Relaxed surfaces of Sc10Ga3Sb3 (Pmm2)

Miller indices refer to the conventional cell with roughly a = 6.0 Å, b = 14.2 Å, c = 8.2 Å. A slab's termination, or an adsorbate's site, needn't be the most stable one. Unless it was free, the lattice is the bulk crystal's, which may come from another functional.

A (231) slab (30 Ga, 30 Sb and 100 Sc atoms), relaxed in r2SCAN with the first 44 atoms held:
160
Lattice="17.4786 0 0 -5.6455 16.545 0 0 0 26.0041" pbc="T T F"
Sc 6.82 0.14 11.226
Sc -2.031 6.49 11.215
Sc 12.664 8.529 11.187
Sc 3.901 14.76 11.211
Sb 11.121 3.24 11.271
Ga -0.526 11.55 11.285
Ga 1.529 2.108 12.307
Sc 5.909 5.207 12.319
Sb 7.424 10.414 12.296
Sc 3.009 7.182 12.378
Sc 11.609 13.47 12.416
Sc 8.971 15.446 12.364
Ga 3.592 12.424 12.732
Ga -0.948 15.667 12.735
Sb 15.132 4.126 12.756
Sb 10.562 7.404 12.751
Sc 1.526 10.372 12.943
Sc 6.457 13.122 12.922
Sc 1.174 13.854 12.91
Sc 4.394 1.942 13.012
Sc 9.234 4.714 13.028
Sc 12.664 5.492 12.994
Sc -1.799 9.513 13.038
Sc 10.281 10.394 12.98
Sc -2.263 13.149 12.967
Sc 9.547 1.331 13.076
Sc 13.153 1.968 13.057
Sc 0.511 4.736 13.065
Ga 0.268 7.695 13.24
Sb 13.183 10.973 13.232
Ga 7.182 2.695 13.271
Sb 6.057 15.991 13.28
Sc 16.59 1.582 13.649
Sc 7.74 7.932 13.638
Sc 4.956 9.971 13.61
Sc -3.807 16.201 13.634
Sb 3.413 4.682 13.694
Ga 9.245 12.991 13.708
Ga 11.3 3.549 14.73
Sc -1.799 6.649 14.742
Sb -0.284 11.855 14.719
Sc 6.909 0.342 14.787
Sc 12.78 8.623 14.801
Sc 3.901 14.911 14.84
Sb 5.365 7.512 7.41
Sb 12.965 1.11 7.67
Sc 3.937 2.364 7.805
Sb 8.505 4.421 7.825
Sc 1.017 4.47 7.84
Ga 11.468 15.976 7.786
Sc 9.716 10.795 7.912
Sc 7.004 12.682 7.932
Sc -0.362 7.311 8.034
Sc 4.273 10.103 7.967
Ga -3.081 12.664 7.974
Sc -3.228 15.409 7.981
Sc 7.118 1.8 8.126
Sc 15.721 1.871 8.111
Sc 8.131 7.346 8.115
Ga 1.492 9.464 8.088
Sc 12.945 10.336 8.084
Sb 4.009 13.034 8.099
Sb 11.056 8.068 8.176
Sc 5.336 15.609 8.219
Sc 10.7 2.704 8.349
Sc -0.732 11.213 8.305
Ga 15.739 4.788 8.431
Ga -0.544 16.411 8.418
Sc 13.523 6.439 8.496
Sc 1.788 14.937 8.511
Sb 1.255 1.685 8.643
Sc 2.872 7.068 8.75
Sc 5.726 5.06 8.826
Ga 7.201 10.107 8.781
Sc 11.725 13.366 8.876
Sc 8.94 15.412 8.966
Sb -2.425 8.846 9.509
Ga 9.172 0.598 9.661
Sc 13.648 3.688 9.942
Sc 10.655 5.744 9.917
Sc 1.894 12.019 10.004
Sc -0.821 14.01 10.027
Ga 11.292 11.009 10.342
Ga 6.751 14.248 10.287
Sb 5.387 2.659 10.361
Sb 0.795 5.963 10.411
Sc 12.113 0.515 10.549
Sc 5.883 8.052 10.539
Sc 9.221 8.904 10.487
Sc -3.275 11.566 10.507
Sc 5.387 11.675 10.507
Sc 3.305 0.555 10.597
Sc -0.494 3.22 10.587
Sc 8.225 3.28 10.639
Sc 2.917 4.056 10.637
Sc 0.365 8.936 10.591
Sc 8.905 12.471 10.579
Sc 11.615 16.408 10.686
Ga 7.963 6.256 10.827
Sb 3.348 9.506 10.751
Sb -3.691 14.512 10.826
Ga 14.896 1.239 10.86
Ga -4.105 13.872 15.146
Ga 14.468 0.589 15.182
Sb 7.466 5.595 15.235
Sb 2.865 8.882 15.194
Sc 10.953 15.3 15.319
Sc 1.836 2.71 15.411
Sc 7.935 10.943 15.366
Sc 2.571 11.913 15.361
Sc 11.242 11.857 15.421
Sc -1.227 14.551 15.398
Sc 7.596 14.57 15.414
Sc 14.108 3.424 15.493
Sc 5.471 3.462 15.489
Sc 1.517 6.206 15.492
Sc 10.398 6.198 15.452
Sc 4.972 6.961 15.47
Ga 10.009 9.152 15.605
Sb 5.457 12.452 15.615
Sb 4.052 0.866 15.701
Ga -0.526 4.111 15.684
Sc 11.643 1.071 15.972
Sc 8.846 3.037 15.976
Sc 0.114 9.372 16.108
Sc -2.772 11.491 16.074
Sb 13.233 6.232 16.437
Ga 1.623 14.524 16.384
Sc 16.528 1.72 17.078
Sc 7.931 8.042 17.12
Sc -3.842 16.261 17.13
Ga 3.591 4.997 17.189
Sc 5.087 10.063 17.197
Sb 9.576 13.433 17.418
Sc 8.927 0.205 17.478
Sc -2.633 8.571 17.475
Ga 5.666 15.245 17.544
Ga 6.721 2.048 17.643
Sc 11.436 3.964 17.679
Sc 0.175 12.288 17.68
Sb 12.581 10.328 17.773
Sc 15.364 4.895 17.88
Ga 9.261 5.633 17.922
Sb -0.196 7.05 17.912
Sc 11.094 7.747 17.903
Ga 2.359 10.629 17.875
Sc 3.649 13.186 17.883
Sc 12.568 13.354 17.883
Sc -0.099 16.09 17.88
Sc 8.381 16.214 17.9
Sc 6.516 4.894 18.023
Sc 2.674 7.78 17.995
Sc 1.1 4.301 18.081
Sc 9.62 10.619 18.095
Sc 3.91 2.467 18.177
Sc 6.855 12.784 18.194
Ga 11.169 15.732 18.244
Sb -2.104 13.98 18.272
Sb 13.85 2.512 18.389
Sb 5.474 7.55 18.532

A (101) slab (18 Ga, 18 Sb and 60 Sc atoms), relaxed in r2SCAN with the first 32 atoms held:
96
Lattice="10.1692 0 0 0 14.2195 0 0 0 28.382" pbc="T T F"
Sb 5.85 0 12.297
Sc 0.763 1.647 12.296
Sc 0.763 12.572 12.296
Sb 6.35 4.288 12.663
Sb 6.35 9.931 12.663
Sc 4.152 2.282 12.95
Sc 6.697 7.11 12.917
Sc 4.152 11.937 12.95
Sc 9.281 4.657 12.975
Sc 1.745 7.11 13.014
Sc 9.281 9.563 12.975
Sb 2.017 4.29 13.213
Sb 2.017 9.93 13.213
Ga 2.587 0 13.63
Sc 7.703 1.725 13.653
Sc 7.703 12.495 13.653
Ga 9.053 7.11 14.64
Sc 4.138 5.343 14.765
Sc 4.138 8.877 14.765
Ga 9.735 2.797 15.139
Ga 9.735 11.423 15.139
Sc 9.97 0 15.311
Sc 2.413 2.282 15.328
Sc 2.413 11.937 15.328
Sc 5.044 0 15.428
Sc 7.535 4.657 15.362
Sc 7.535 9.563 15.362
Ga 5.31 2.785 15.622
Ga 5.31 11.434 15.622
Sc 0.66 5.443 15.94
Sc 0.66 8.776 15.94
Sb 5.944 7.11 16.086
Sb 9.429 0 7.365
Sb 10.002 4.323 7.718
Sb 10.002 9.896 7.718
Sc 4.155 1.645 7.895
Sc 4.155 12.574 7.895
Sc 7.875 2.281 8.066
Sb 5.593 4.261 8.131
Sc 2.71 4.695 8.148
Sc 2.71 9.524 8.148
Sb 5.593 9.959 8.131
Sc 7.875 11.938 8.066
Sc 10.136 7.11 8.307
Sc 5.344 7.11 8.557
Ga 6.139 0 8.764
Sc 0.948 1.714 8.918
Sc 0.948 12.505 8.918
Ga 2.543 7.11 9.603
Sc 7.728 5.277 9.856
Sc 7.728 8.942 9.856
Ga 3.077 2.795 10.292
Ga 3.077 11.425 10.292
Sc 3.321 0 10.546
Sc 8.594 0 10.533
Sc 6.005 2.31 10.462
Sc 0.924 4.696 10.515
Sc 0.924 9.524 10.515
Sc 6.005 11.909 10.462
Ga 8.864 2.771 10.77
Ga 8.864 11.448 10.77
Sc 4.199 5.391 11.086
Sc 4.199 8.829 11.086
Sb 9.447 7.11 11.27
Sb 2.321 0 17.116
Sc 7.376 1.671 17.165
Sc 7.376 12.549 17.165
Sb 2.761 4.273 17.58
Sb 2.761 9.947 17.58
Sc 0.532 2.216 17.77
Sc 5.693 4.675 17.844
Sc 3.141 7.11 17.832
Sc 8.408 7.11 17.805
Sc 5.693 9.545 17.844
Sc 0.532 12.003 17.77
Sb 8.642 4.277 18.034
Sb 8.642 9.942 18.034
Sc 4.144 1.771 18.465
Sc 4.144 12.449 18.465
Ga 9.084 0 18.782
Ga 5.549 7.11 19.504
Sc 0.638 5.369 19.602
Sc 0.638 8.851 19.602
Sc 6.409 0 19.914
Ga 6.203 2.858 20.03
Ga 6.203 11.362 20.03
Sc 1.644 0 20.075
Sc 9.025 2.394 20.29
Ga 1.683 2.808 20.295
Ga 1.683 11.411 20.295
Sc 9.025 11.826 20.29
Sc 3.93 4.63 20.378
Sc 3.93 9.59 20.378
Sc 7.447 5.39 20.522
Sc 7.447 8.83 20.522
Sb 2.495 7.11 20.911

A (011) slab (12 Ga, 12 Sb and 40 Sc atoms), relaxed in r2SCAN with the first 32 atoms held:
64
Lattice="6.0042 0 0 0 16.4182 0 0 0 29.2071" pbc="T T F"
Ga 0 1.599 11.808
Ga 3.002 6.564 11.76
Sb 0 9.849 11.811
Sb 3.002 14.841 11.878
Sc 1.473 12.372 12.166
Sc 4.531 12.372 12.166
Sc 1.524 4.04 12.294
Sc 4.481 4.04 12.294
Sc 3.002 9.107 12.833
Sc 0 7.238 12.929
Sc 0 15.44 12.915
Sc 3.002 1.064 13.004
Sc 3.002 6.221 14.5
Sc 0 1.899 14.607
Ga 3.002 3.251 14.649
Sb 0 4.965 14.63
Sc 0 10.251 14.614
Sb 3.002 11.437 14.558
Ga 0 13.192 14.593
Sc 3.002 14.494 14.728
Sc 3.002 0.974 16.299
Sc 3.002 9.208 16.341
Sc 0 15.465 16.253
Sc 0 7.19 16.38
Sc 1.473 4.01 16.992
Sc 4.531 4.01 16.992
Sc 1.524 12.392 16.95
Sc 4.481 12.392 16.95
Ga 0 1.602 17.387
Sb 3.002 6.549 17.379
Sb 0 9.839 17.435
Ga 3.002 14.825 17.445
Sb 3.002 7.022 7.261
Sc 0 6.668 7.395
Sc 3.002 9.894 7.557
Ga 0 9.338 7.685
Sc 0 11.398 9.32
Sc 0 2.865 9.387
Sc 3.002 5.178 9.385
Sc 3.002 13.385 9.374
Sc 1.528 8.246 9.83
Sc 4.477 8.246 9.83
Sc 1.447 16.324 9.917
Sc 4.557 16.324 9.917
Sb 3.002 2.435 10.037
Sb 0 5.633 10.143
Ga 3.002 10.782 10.164
Ga 0 13.942 10.198
Ga 3.002 10.755 19.029
Sc 1.494 0.014 19.141
Sc 4.51 0.014 19.141
Ga 0 5.638 19.053
Sb 3.002 2.483 19.263
Sb 0 13.948 19.251
Sc 1.517 8.191 19.439
Sc 4.487 8.191 19.439
Sc 0 3.022 19.797
Sc 3.002 13.366 19.804
Sc 3.002 5.201 19.939
Sc 0 11.247 19.91
Ga 3.002 7.195 21.599
Sc 0 6.514 21.667
Sc 3.002 9.971 21.674
Sb 0 9.376 21.98

A (010) slab (6 Ga, 6 Sb and 20 Sc atoms), relaxed in r2SCAN with the first 12 atoms held:
32
Lattice="6.0042 0 0 0 8.2075 0 0 0 27.4529" pbc="T T F"
Ga 3.002 1.658 11.763
Ga 0 6.579 11.774
Sc 1.473 4.067 12.278
Sc 4.531 4.067 12.278
Sc 3.002 7.348 12.835
Sc 0 0.946 12.913
Sc 3.002 1.949 14.56
Ga 0 3.205 14.56
Sb 3.002 5.052 14.56
Sc 0 6.25 14.56
Sc 0 0.946 16.207
Sc 3.002 7.348 16.285
Sb 0 7.123 7.305
Sc 3.002 6.445 7.421
Sc 0 1.768 7.452
Ga 3.002 0.97 7.609
Sc 3.002 3 9.265
Sc 0 5.188 9.33
Sc 1.517 0.011 9.86
Sc 4.487 0.011 9.86
Sb 0 2.522 10.214
Sb 3.002 5.673 10.212
Sc 1.474 4.077 16.935
Sc 4.53 4.077 16.935
Ga 3.002 1.657 17.282
Ga 0 6.588 17.264
Sc 1.502 0.011 19.065
Sc 4.502 0.011 19.065
Sb 3.002 5.683 19.231
Sb 0 2.537 19.276
Sc 3.002 2.881 19.731
Sc 0 5.344 19.717

A (011) slab (12 Ga, 12 Sb and 40 Sc atoms), relaxed in r2SCAN with the first 24 atoms held:
64
Lattice="6.0042 0 0 0 16.4182 0 0 0 27.6208" pbc="T T F"
Ga 3.002 6.564 11.819
Ga 0 1.599 11.867
Sb 0 9.849 11.87
Sb 3.002 14.841 11.937
Sc 1.473 12.372 12.225
Sc 4.531 12.372 12.225
Sc 1.524 4.04 12.353
Sc 4.481 4.04 12.353
Sc 3.002 9.107 12.892
Sc 0 7.238 12.988
Sc 0 15.44 12.974
Sc 3.002 1.064 13.062
Sc 3.002 6.221 14.558
Sb 3.002 11.437 14.617
Sc 0 1.899 14.665
Ga 3.002 3.251 14.708
Sb 0 4.965 14.689
Sc 0 10.251 14.672
Ga 0 13.192 14.652
Sc 3.002 14.494 14.787
Sc 0 15.465 16.312
Sc 3.002 0.974 16.358
Sc 0 7.19 16.439
Sc 3.002 9.208 16.399
Sb 0 1.061 7.363
Sb 3.002 7.154 7.353
Sc 3.002 1.654 7.498
Sc 0 6.551 7.502
Sc 3.002 10.061 7.645
Sc 0 14.579 7.645
Ga 0 9.293 7.753
Ga 3.002 15.337 7.759
Sc 0 2.991 9.41
Sc 3.002 5.189 9.375
Sc 0 11.376 9.359
Sc 3.002 13.283 9.398
Sc 1.524 8.256 9.876
Sc 4.48 8.256 9.876
Sc 1.474 16.363 9.895
Sc 4.53 16.363 9.895
Sb 3.002 2.492 10.26
Sb 0 5.693 10.284
Ga 3.002 10.729 10.302
Ga 0 13.916 10.287
Sc 1.492 3.992 17.108
Sc 4.512 3.992 17.108
Sc 1.509 12.409 17.088
Sc 4.496 12.409 17.088
Ga 0 1.585 17.404
Sb 3.002 6.578 17.373
Sb 0 9.822 17.415
Ga 3.002 14.824 17.447
Ga 0 5.683 19.148
Ga 3.002 10.705 19.112
Sc 1.497 16.412 19.189
Sc 4.508 16.412 19.189
Sb 3.002 2.499 19.434
Sc 1.501 8.188 19.415
Sc 4.504 8.188 19.415
Sb 0 13.895 19.433
Sc 0 3.023 19.808
Sc 3.002 13.356 19.808
Sc 3.002 5.301 19.921
Sc 0 11.099 19.943

A (142) slab (30 Ga, 30 Sb and 100 Sc atoms), relaxed in r2SCAN with the first 48 atoms held:
160
Lattice="14.5453 0 0 5.2828 19.6431 0 0 0 26.5018" pbc="T T F"
Sc 6.362 8.112 11.108
Sc 13.492 4.733 11.345
Sc 8.99 18.009 11.277
Sc 16.161 14.527 11.374
Sb 10.962 10.392 11.623
Sc 16.137 10.969 11.552
Ga 8.371 0.537 11.694
Sc 13.425 1.28 11.661
Sc 3.837 6.921 12.357
Ga 8.995 7.619 12.355
Sb 11.65 17.452 12.393
Sc 6.548 16.858 12.484
Sc 3.853 3.452 12.689
Sc 6.503 13.265 12.699
Sc 13.621 9.782 12.797
Sc 10.993 0.133 12.864
Sc 10.448 5.328 13.108
Ga 13.328 6.924 13.101
Ga 17.808 12.865 13.118
Sc 9.462 15.155 13.131
Sb 15.919 16.814 13.064
Sb 15.243 2.966 13.199
Sc 13.133 15.193 13.237
Sc 5.491 0.606 13.288
Ga 11.723 2.849 13.322
Sc 6.95 5.245 13.309
Sc 8.176 10.297 13.252
Sc 4.505 10.405 13.284
Sc 1.993 0.41 13.381
Sb 16.281 8.694 13.407
Sb 14.396 12.639 13.356
Ga 18.909 18.554 13.417
Sc 15.95 5.774 13.561
Sc 18.578 15.671 13.729
Sc 8.535 2.396 13.798
Sc 11.204 12.19 13.826
Sc 11.18 8.631 14.005
Sb 6.005 8.055 14.076
Ga 8.697 17.843 14.147
Sc 13.751 18.585 14.113
Sc 13.425 4.584 14.81
Ga 4.038 5.281 14.808
Sb 6.693 15.114 14.845
Sc 16.137 14.52 14.937
Sc 13.441 1.115 15.142
Sc 8.664 7.445 15.25
Sc 16.091 10.927 15.151
Sc 11.319 17.438 15.317
Sb 1.628 2.417 7.458
Sc 14.009 11.47 7.635
Sc 11.32 2.005 7.692
Ga 4.156 12.19 7.694
Sc 6.777 4.55 7.912
Sc 16.165 17.789 7.915
Sb 5.952 1.768 7.991
Sc 13.677 8.178 7.995
Sb 10.73 7.74 8.1
Sc 9.083 14.428 8.058
Sb 11.874 13.443 8.226
Sc 13.997 0.356 8.321
Ga 8.395 11.541 8.347
Sc 18.044 14.967 8.277
Ga 13.39 17.671 8.315
Sc 5.718 9.944 8.39
Sc 16.745 9.898 8.371
Sb 9.562 17.308 8.352
Sc 3.26 0.322 8.458
Ga 9.265 3.577 8.513
Ga 6.819 7.288 8.527
Sc 15.254 5.02 8.554
Sc 14.46 15.152 8.59
Sc 8.658 0.819 8.727
Sc 11.674 5.079 8.727
Sc 11.324 10.554 8.685
Sc 6.574 16.689 8.949
Sc 3.847 6.968 8.972
Sc 6.404 13.413 8.981
Sc 3.879 3.501 9.12
Sb 16.114 12.75 9.082
Ga 13.348 2.925 9.276
Sc 8.839 9.139 9.818
Sb 11.291 0.141 9.939
Sc 11.489 19.157 9.879
Ga 13.949 9.967 9.98
Sc 11.456 15.685 10.103
Sc 8.8 5.822 10.19
Sc 1.46 2.403 10.454
Sc 4.119 12.076 10.492
Sb 5.696 5.299 10.631
Ga 3.678 9.202 10.581
Sb 6.275 19.079 10.567
Sc 15.439 7.644 10.656
Ga 8.216 15.187 10.697
Ga 2.179 5.148 10.835
Sc 11.889 7.6 10.84
Sc 13.138 12.667 10.771
Sc 9.497 12.758 10.778
Sc 14.407 17.54 10.75
Sc 18.06 17.537 10.782
Sc 6.931 2.698 10.881
Sc 10.425 2.899 10.888
Sb 6.847 11.085 10.867
Sb 4.767 14.978 10.902
Ga 4.065 1.246 11.001
Ga 8.357 4.589 15.503
Sc 5.517 3.052 15.597
Ga 12.882 10.516 15.565
Sc 4.512 12.828 15.608
Sb 10.822 14.418 15.592
Sb 10.253 0.674 15.695
Sc 2.017 2.912 15.721
Sc 3.238 7.918 15.695
Sc 14.118 8.061 15.739
Sc 5.827 17.898 15.694
Ga 6.762 0.56 15.818
Sb 9.392 10.265 15.837
Sc 8.091 12.812 15.803
Sc 16.831 17.745 15.84
Sb 11.394 6.428 15.93
Ga 13.984 16.291 15.9
Sc 10.957 3.501 15.973
Sc 13.538 13.375 16.071
Sc 8.856 19.635 16.304
Sc 6.278 9.796 16.403
Sb 15.633 5.713 16.498
Ga 18.291 15.536 16.547
Sc 6.233 6.289 16.565
Sc 8.793 16.336 16.701
Ga 13.606 2.929 17.192
Sc 8.449 2.389 17.337
Sb 16.111 12.743 17.423
Sc 11.293 12.014 17.464
Sc 13.687 18.545 17.473
Sc 3.734 4.974 17.727
Sc 11.15 8.734 17.651
Sc 0.694 0.695 17.81
Sc 6.34 15.01 17.828
Ga 8.194 8.285 17.901
Sc 3.231 10.406 17.871
Sc 9.153 5.63 18.028
Sc 14.188 10.478 18.024
Sc 11.8 0.887 18.102
Ga 3.125 2.225 18.067
Ga 9.3 13.905 18.137
Sc 11.931 15.414 18.133
Sc 15.456 15.595 18.105
Sc 12.939 5.504 18.176
Sb 5.819 12.087 18.186
Ga 6.886 17.707 18.162
Sb 10.738 18.016 18.232
Sc 5.674 1.283 18.423
Sb 4.393 7.851 18.361
Sb 6.445 4.104 18.512
Sc 18.671 17.403 18.527
Sc 15.935 7.611 18.589
Sc 8.57 11.013 18.576
Sc 1.07 3.881 18.802
Ga 13.509 13.236 18.824
Sc 18.215 14.029 18.841
Sb 10.739 3.467 18.99

A (151) slab (30 Ga, 30 Sb and 100 Sc atoms), relaxed in r2SCAN with the first 48 atoms held:
160
Lattice="10.1692 0 0 -2.6131 28.094 0 0 0 26.5018" pbc="T T F"
Sc 3.122 18.007 11.148
Sc 9.503 4.107 11.259
Sc 1.592 25.894 11.295
Sc 8.169 11.759 11.415
Sc 4.618 12.648 11.539
Sb 2.771 7.876 11.694
Ga 6.439 21.992 11.653
Sc -1.703 26.791 11.681
Ga -0.492 6.727 12.368
Sc 1.377 15.949 12.355
Sb 3.331 20.745 12.385
Sc 7.698 1.979 12.508
Sc 8.149 16.811 12.645
Sc 4.309 2.864 12.725
Sc 2.879 10.597 12.743
Sc 6.667 24.67 12.926
Sc 7.854 8.711 13.113
Ga 0.032 11.02 13.091
Sb 6.816 13.91 13.125
Sb 3.737 25.125 13.086
Sc 6.891 5.277 13.219
Sc 0.539 19.299 13.234
Sc 1.525 22.779 13.24
Ga 0.498 27.924 13.173
Sc 1.079 1.655 13.345
Sc 1.965 5.176 13.278
Ga 5.776 10.598 13.326
Sc 4.671 15.848 13.326
Sc 5.756 19.215 13.283
Sb 2.483 13.437 13.404
Sb -0.596 24.65 13.363
Ga 6.242 27.513 13.427
Sc -0.423 13.828 13.6
Sc -1.954 21.715 13.748
Sc 3.345 28.022 13.712
Sc 4.624 7.58 13.867
Sc 1.073 8.468 13.992
Sb 9.395 3.696 14.146
Ga 2.894 17.813 14.106
Sc 4.922 22.611 14.134
Ga 6.132 2.547 14.821
Sc 8.001 11.77 14.808
Sb -0.214 16.566 14.838
Sc 1.539 25.893 14.961
Sc 4.604 12.632 15.098
Sc 9.503 6.417 15.196
Sc -1.85 26.779 15.178
Sc 3.122 20.49 15.379
Sb 2.726 0.959 7.512
Ga 6.507 14.872 7.649
Sc -1.687 24.587 7.635
Sc 4.72 10.407 7.695
Sc -0.246 19.06 7.891
Sc 4.886 25.177 7.894
Sb 3.239 5.329 8.024
Sc 1.216 10.938 7.991
Sc 6.154 5.341 8.063
Sb 3.871 22.36 8.077
Sb -0.505 21.966 8.217
Sb 9.014 4.766 8.33
Ga 6.972 19.138 8.325
Sc -2.51 27.523 8.323
Ga 0.212 8.359 8.364
Sc 3.777 13.56 8.416
Sc 4.763 16.973 8.367
Sc 2.4 27.407 8.371
Sc 1.13 3.084 8.49
Ga 5.866 8.052 8.505
Sc -1.157 13.585 8.474
Ga 2.491 18.733 8.536
Sc 8.094 9.858 8.649
Sc 1.684 24.188 8.625
Sc 3.016 8.217 8.706
Sc 6.763 22.184 8.799
Sc 1.355 15.967 8.947
Sc 7.654 2.059 8.953
Sc 8.256 16.704 9.01
Sb 6.397 12.231 9.107
Sc 4.377 2.927 9.151
Ga -0.168 26.202 9.254
Sc 4.809 20.171 9.779
Sc 1.064 6.133 9.906
Ga 3.091 10.891 9.929
Sb 6.831 24.92 9.989
Sc 1.559 20.987 10.06
Sc 7.929 7.005 10.222
Sc 6.388 14.877 10.409
Sc 2.62 0.789 10.525
Sb 9.833 1.161 10.601
Sc 1.249 12.894 10.64
Ga 3.479 15.19 10.568
Sb 0.215 18.128 10.642
Ga 6.628 4.034 10.691
Sb 5.537 0.758 10.847
Sc 0.284 9.419 10.82
Sc 8.23 20.051 10.812
Sc -0.848 23.385 10.792
Sc 4.098 23.447 10.789
Sc 5.034 26.958 10.803
Sc 4.595 5.833 10.864
Sc 5.498 9.362 10.872
Ga -0.843 14.776 10.892
Sb 6.111 17.743 10.874
Ga 2.229 3.62 11.02
Ga 6.654 6.788 15.509
Sc 3.357 1.134 15.627
Sc 4.366 4.555 15.629
Sb 3.302 9.726 15.572
Sb 0.116 20.835 15.595
Sc 8.554 1.034 15.676
Sc 1.158 11.658 15.748
Sc 2.183 15.061 15.72
Sc 7.186 15.118 15.694
Ga 7.113 23.743 15.673
Ga 2.249 6.392 15.797
Sc 8.111 18.527 15.779
Sc 5.057 25.577 15.843
Sb 9.195 9.296 15.895
Sc 6.253 9.555 15.916
Sb 6.024 20.444 15.871
Ga 2.745 23.367 15.949
Sc -0.181 23.759 16.128
Sc 4.664 17.533 16.304
Sc 1.006 3.46 16.387
Ga -0.603 13.633 16.468
Sc 7.741 4.331 16.617
Sb 3.222 27.672 16.606
Sc 1.458 18.374 16.667
Ga -0.071 26.446 17.248
Sc 4.459 7.625 17.33
Sb 6.346 12.181 17.391
Sc 1.218 8.413 17.529
Sc -2.002 21.756 17.543
Sc 4.868 22.578 17.576
Sc 0.817 0.535 17.817
Sc 5.831 2.318 17.792
Sc -0.507 16.304 17.803
Sc 4.521 14.403 17.853
Ga 3.002 2.457 18.016
Sc 7.765 7.481 18.038
Ga 3.748 19.781 17.968
Sc 7.634 25.146 17.995
Ga 8.675 2.105 18.126
Sb -0.154 5.705 18.127
Sc 1.472 21.45 18.134
Sc 2.27 25.021 18.081
Sc 3.651 10.944 18.165
Sc 8.924 10.923 18.244
Sb 6.738 16.508 18.229
Ga -0.726 19.323 18.169
Sb 2.388 16.202 18.416
Sc 2.728 5.183 18.453
Sb 5.638 5.228 18.5
Sc 1.245 13.398 18.481
Sc 6.458 19.416 18.594
Sc 5.243 27.617 18.611
Ga 6.133 9.609 18.734
Sc 3.978 0.05 18.804
Sc 8.127 13.928 18.822
Sb -0.237 23.538 19.096

A (100) slab (12 Ga, 12 Sb and 40 Sc atoms), relaxed in r2SCAN with the first 28 atoms held:
64
Lattice="8.2075 0 0 0 14.2195 0 0 0 26.858" pbc="T T F"
Sc 1.949 0 11.925
Sb 5.052 0 11.925
Sc 7.348 1.725 11.925
Ga 1.658 2.797 11.925
Sb 5.672 4.288 11.925
Sc 3.013 5.443 11.925
Ga 0.813 7.11 11.925
Sc 6.101 7.11 11.925
Sc 3.013 8.776 11.925
Sb 5.672 9.931 11.925
Ga 1.658 11.423 11.925
Sc 7.348 12.495 11.925
Sc 0.014 4.657 13.404
Sc 0.014 9.563 13.404
Sc 4.067 2.282 13.454
Sc 4.067 11.937 13.454
Ga 3.205 0 14.927
Sc 6.25 0 14.927
Sc 0.946 1.647 14.927
Ga 6.579 2.785 14.927
Sb 2.499 4.29 14.927
Sc 5.127 5.343 14.927
Sc 2.162 7.11 14.927
Sb 7.365 7.11 14.927
Sc 5.127 8.877 14.927
Sb 2.499 9.93 14.927
Ga 6.579 11.434 14.927
Sc 0.946 12.572 14.927
Sc 4.37 2.161 7.501
Sc 4.37 12.059 7.501
Sb 2.541 4.294 8.623
Sb 2.541 9.926 8.623
Ga 3.208 0 8.782
Sb 7.328 7.11 8.924
Ga 6.569 2.722 8.983
Ga 6.569 11.498 8.983
Sc 6.161 0 9.145
Sc 5.216 5.228 9.114
Sc 5.216 8.991 9.114
Sc 0.988 1.703 9.161
Sc 2.078 7.11 9.207
Sc 0.988 12.516 9.161
Sc 0.074 4.644 10.31
Sc 0.074 9.576 10.31
Sc 3.979 2.297 10.397
Sc 3.979 11.922 10.397
Sc 8.177 4.692 16.432
Sc 8.177 9.527 16.432
Sc 4.096 2.313 16.557
Sc 4.096 11.907 16.557
Sc 7.262 1.786 17.645
Sc 7.262 12.434 17.645
Sc 2.016 0 17.683
Sc 2.989 5.335 17.718
Sc 6.223 7.11 17.7
Sc 2.989 8.884 17.718
Ga 1.573 2.817 17.989
Ga 0.863 7.11 18.001
Ga 1.573 11.403 17.989
Sb 5.056 0 18.085
Sb 5.679 4.332 18.127
Sb 5.679 9.887 18.127
Sc 0.145 4.734 19.318
Sc 0.145 9.485 19.318
